Relaxed structures from a DFT study of the reaction SiH3* + H* → SiH4(g) (recombinative desorption) at an adatom and the nearest rest atom (N-SiH3 and Ga-H) on otherwise H-covered GaN(0001)-2×2 with N adatoms

They can include metastable forms and reference structures, such as a clean host or a free molecule. Learned potentials proposed many of the starting structures, and made any amorphous part.

A slab (B3F9Ga48H17N51Si), relaxed in r2SCAN+rVV10 with the first 45 atoms held:
129
Lattice="11.0051 0 0 -5.5026 9.5307 0 0 0 27.5" pbc="T T F"
F 3.091 1.156 6
F 8.459 2.099 6
F -0.544 3.099 6
F -2.412 4.332 6
F 2.956 5.276 6
F 4.958 6.276 6
F 3.091 7.509 6
F -2.546 8.453 6
F -0.544 9.453 6
B 3.668 0 6.457
B -1.834 3.177 6.457
B 3.668 6.354 6.457
H 9.171 0 6.987
H 0.917 1.588 6.987
H 6.42 1.588 6.987
H 3.668 3.177 6.987
H 0.917 4.765 6.987
H 6.42 4.765 6.987
H -1.834 6.354 6.987
H -4.585 7.942 6.987
H 0.917 7.942 6.987
N 3.668 0 7.997
N 9.171 0 7.997
N 0.917 1.588 7.997
N 6.42 1.588 7.997
N -1.834 3.177 7.997
N 3.668 3.177 7.997
N 0.917 4.765 7.997
N 6.42 4.765 7.997
N -1.834 6.354 7.997
N 3.668 6.354 7.997
N -4.585 7.942 7.997
N 0.917 7.942 7.997
Ga 1.834 0 8.635
Ga 7.337 0 8.635
Ga -0.917 1.588 8.635
Ga 4.586 1.588 8.635
Ga 1.834 3.177 8.635
Ga 7.337 3.177 8.635
Ga -0.917 4.765 8.635
Ga 4.585 4.765 8.635
Ga -3.668 6.354 8.635
Ga 1.834 6.354 8.635
Ga -0.917 7.942 8.635
Ga 4.585 7.942 8.635
N 7.341 0.008 10.571
N 4.588 1.594 10.572
N 10.082 1.582 10.58
N 1.839 3.185 10.572
N 7.335 3.168 10.58
N -0.914 4.771 10.572
N 4.579 4.759 10.58
N 1.832 6.345 10.581
N -3.664 6.362 10.571
N -0.923 7.936 10.58
N 4.588 7.948 10.572
N -3.67 9.522 10.58
Ga 3.674 0.011 11.224
Ga 0.916 1.587 11.197
Ga 6.406 1.589 11.241
Ga -1.828 3.188 11.224
Ga 3.676 3.166 11.242
Ga 0.903 4.766 11.242
Ga 6.419 4.764 11.197
Ga -1.826 6.343 11.241
Ga 3.675 6.365 11.225
Ga 0.916 7.941 11.197
Ga 6.406 7.943 11.241
Ga 3.676 9.519 11.241
N 0.918 1.59 13.108
N 6.421 4.767 13.109
N 0.918 7.945 13.109
N 3.681 0.023 13.182
N 6.395 1.588 13.191
N -1.821 3.2 13.183
N 3.68 3.155 13.194
N 0.892 4.765 13.194
N -1.822 6.332 13.191
N 3.682 6.377 13.185
N 6.395 7.942 13.191
N 3.68 9.509 13.192
Ga 1.827 0.017 13.777
Ga -0.899 1.59 13.777
Ga 1.823 3.159 13.781
Ga 7.329 3.194 13.777
Ga 4.606 4.767 13.776
Ga 7.328 6.338 13.782
Ga 1.826 6.373 13.775
Ga -0.898 7.945 13.777
Ga 1.825 9.515 13.782
Ga 4.586 1.586 13.931
Ga -0.92 4.764 13.933
Ga 4.586 7.943 13.933
N 1.813 0.038 15.676
N -0.874 1.589 15.677
N 1.811 3.137 15.685
N 7.317 3.216 15.677
N 4.633 4.766 15.68
N 7.316 6.316 15.681
N 1.812 6.396 15.68
N -0.874 7.945 15.677
N 1.812 9.494 15.682
N 4.586 1.59 16.117
N -0.916 4.767 16.115
N 4.586 7.943 16.116
Ga 0.914 1.583 16.422
Ga 3.586 3.322 16.434
Ga 1.084 4.768 16.434
Ga 6.426 4.765 16.422
Ga 3.586 6.21 16.434
Ga 0.914 7.947 16.422
Ga 9.087 0.146 16.451
Ga 6.588 1.591 16.452
Ga 9.089 3.033 16.451
Ga -1.916 6.501 16.451
Ga -4.417 7.943 16.451
Ga -1.918 9.388 16.451
N 8.256 1.591 17.662
N 2.752 4.768 17.69
N -2.75 7.945 17.662
H 0.913 1.578 17.993
H 6.424 4.763 17.993
H 0.91 7.943 17.993
H 8.256 1.591 18.678
H -2.75 7.945 18.678
Si 2.753 4.771 19.419
H 1.945 3.644 19.963
H 4.134 4.634 19.96
H 2.183 6.035 19.962
